Relaxed structures: Fd-3m TiW(110) [bcc (110)] on Fm-3m KBr(100)

3 cells of TiW(110) on 4 of KBr(100), with [001] along [001]; the film is strained by +3.2% and −2.7% in the plane and −0.3% along its normal. The learned potential PET-MAD placed the film on the substrate, for up to three pairs of terminations. DFT then relaxed up to 6 Å on each side of the interface, with the rest of the substrate held and the rest of the film rigid, and the same atoms of each slab alone.

The interface (24 Br, 24 K, 36 Ti and 36 W atoms), relaxed in r2SCAN+rVV10:
120
Lattice="4.6282 4.6282 0 -9.2563 9.2563 0 0 0 44.8" pbc="T T F"
K -2.313 2.314 7.068
K 2.315 2.314 7.068
Br 0 4.626 7.052
K -6.941 6.942 7.068
K -2.313 6.942 7.068
Br -4.628 9.254 7.052
Br 0 9.254 7.052
Br -4.628 13.882 7.052
Br 2.309 2.313 10.333
K -4.617 4.636 10.322
K 0.012 4.636 10.322
Br -2.319 6.941 10.333
Br 2.309 6.941 10.333
K -9.245 9.264 10.322
K -4.617 9.264 10.322
Br -2.319 11.569 10.333
Br 0 0 13.603
K -2.314 2.314 13.603
K 2.314 2.314 13.603
Br -4.628 4.628 13.603
Br 0 4.628 13.603
K -6.942 6.942 13.603
K -2.314 6.942 13.603
Br -4.628 9.256 13.603
K 0 0 16.876
Br -2.314 2.314 16.876
Br 2.314 2.314 16.876
K -4.628 4.628 16.876
K 0 4.628 16.876
Br -6.942 6.942 16.876
Br -2.314 6.942 16.876
K -4.628 9.256 16.876
Br 0.063 0.072 20.088
Br -0.103 4.596 20.114
K 2.258 6.877 20.051
K -2.26 7.002 20.063
Br -4.688 9.144 20.138
K -2.426 11.516 20.115
K 2.375 2.39 20.16
Br -4.599 4.7 20.155
Br 2.071 6.739 23.146
Br -2.672 11.331 23.29
K 0.16 0.25 23.355
Br 2.56 2.562 23.448
K -0.123 4.307 23.375
K -4.337 4.928 23.387
K -5.037 9.087 23.391
Br -1.865 7.412 24.543
Ti -6.568 11.871 26.289
Ti -3.635 11.688 26.427
Ti 2.486 5.496 26.524
Ti -0.297 5.781 26.645
Ti -0.569 8.602 26.613
Ti -3.394 8.882 26.623
W -3.026 6.137 26.702
W 0.053 3.092 26.802
W -2.562 3.568 26.809
W -5.595 6.623 26.817
W -6.085 9.238 26.796
W -8.713 9.725 26.799
W 1.292 4.286 28.814
W -1.804 7.377 28.832
W -2.217 10.057 28.845
W -4.887 10.473 28.799
Ti -7.567 10.861 28.831
W -5.295 13.133 28.792
Ti -1.053 1.941 28.87
Ti -1.428 4.675 28.887
Ti -4.15 5.031 28.925
W 0.876 6.96 28.855
Ti -4.501 7.757 28.884
Ti -7.236 8.12 28.853
Ti -6.422 12.005 31.046
W 0.133 3.114 31.096
W -2.583 3.496 31.101
Ti 2.43 5.415 31.071
Ti -0.259 5.822 31.082
W -2.966 6.216 31.102
W -5.685 6.599 31.098
Ti -0.668 8.513 31.088
Ti -3.357 8.924 31.078
W -6.064 9.308 31.093
W -8.75 9.68 31.088
Ti -3.764 11.607 31.061
Ti -1.042 1.967 33.309
W 1.276 4.283 33.309
Ti -1.425 4.668 33.308
Ti -4.127 5.052 33.309
W 0.885 6.978 33.31
W -1.81 7.368 33.309
Ti -4.511 7.753 33.308
Ti -7.213 8.138 33.309
W -2.2 10.064 33.31
W -4.895 10.454 33.309
Ti -7.596 10.838 33.308
W -5.286 13.149 33.31
Ti 2.433 5.44 35.526
Ti -0.272 5.82 35.525
Ti -0.653 8.525 35.526
Ti -3.357 8.905 35.525
Ti -3.738 11.611 35.526
Ti -6.443 11.991 35.525
W 0.109 3.114 35.57
W -2.574 3.517 35.57
W -2.977 6.199 35.57
W -5.66 6.603 35.57
W -6.062 9.285 35.57
W -8.745 9.688 35.57
W 1.288 4.284 37.623
W 0.882 6.965 37.618
W -1.797 7.369 37.623
W -2.204 10.05 37.618
W -4.882 10.454 37.623
W -5.289 13.136 37.618
Ti -1.062 1.94 37.799
Ti -1.395 4.69 37.795
Ti -4.147 5.025 37.799
Ti -4.481 7.775 37.795
Ti -7.233 8.111 37.799
Ti -7.566 10.861 37.795

The strained slab of Fd-3m TiW(110) [bcc (110)] alone (36 Ti and 36 W atoms), relaxed in r2SCAN+rVV10:
72
Lattice="4.6282 4.6282 0 -9.2563 9.2563 0 0 0 25.6" pbc="T T F"
Ti 2.468 5.482 7.178
Ti -0.32 5.781 7.178
Ti -0.618 8.568 7.178
Ti -3.405 8.866 7.178
Ti -3.703 11.653 7.178
Ti -6.491 11.951 7.178
W 0.076 3.091 7.4
W -2.557 3.542 7.399
W -3.009 6.176 7.4
W -5.643 6.628 7.399
W -6.094 9.262 7.4
W -8.728 9.713 7.399
W 1.276 4.292 9.436
W 0.871 6.971 9.436
W -1.809 7.377 9.436
W -2.215 10.057 9.436
W -4.895 10.463 9.436
W -5.3 13.142 9.436
Ti -1.053 1.962 9.474
Ti -1.428 4.673 9.473
Ti -4.139 5.047 9.474
Ti -4.513 7.758 9.473
Ti -7.224 8.133 9.474
Ti -7.598 10.844 9.473
W 0.113 3.128 11.709
W -2.595 3.507 11.709
Ti 2.414 5.43 11.674
Ti -0.267 5.834 11.675
W -2.973 6.214 11.709
W -5.68 6.592 11.709
Ti -0.672 8.515 11.675
Ti -3.353 8.919 11.675
W -6.058 9.299 11.709
W -8.766 9.678 11.709
Ti -3.757 11.601 11.674
Ti -6.438 12.005 11.675
Ti -1.049 1.968 13.914
W 1.268 4.284 13.914
Ti -1.432 4.668 13.913
Ti -4.135 5.053 13.914
W 0.877 6.979 13.914
W -1.817 7.369 13.914
Ti -4.518 7.754 13.913
Ti -7.22 8.139 13.914
W -2.208 10.065 13.914
W -4.903 10.454 13.914
Ti -7.603 10.839 13.913
W -5.293 13.15 13.914
Ti 2.425 5.441 16.13
Ti -0.28 5.82 16.129
Ti -0.66 8.526 16.13
Ti -3.365 8.906 16.129
Ti -3.745 11.612 16.13
Ti -6.45 11.991 16.129
W 0.101 3.115 16.175
W -2.582 3.518 16.175
W -2.984 6.2 16.175
W -5.667 6.604 16.175
W -6.069 9.286 16.175
W -8.753 9.689 16.175
W 1.281 4.284 18.228
W 0.874 6.965 18.223
W -1.805 7.37 18.228
W -2.211 10.051 18.223
W -4.89 10.455 18.228
W -5.297 13.136 18.223
Ti -1.069 1.94 18.404
Ti -1.403 4.691 18.399
Ti -4.155 5.026 18.404
Ti -4.488 7.776 18.399
Ti -7.24 8.111 18.404
Ti -7.574 10.862 18.399
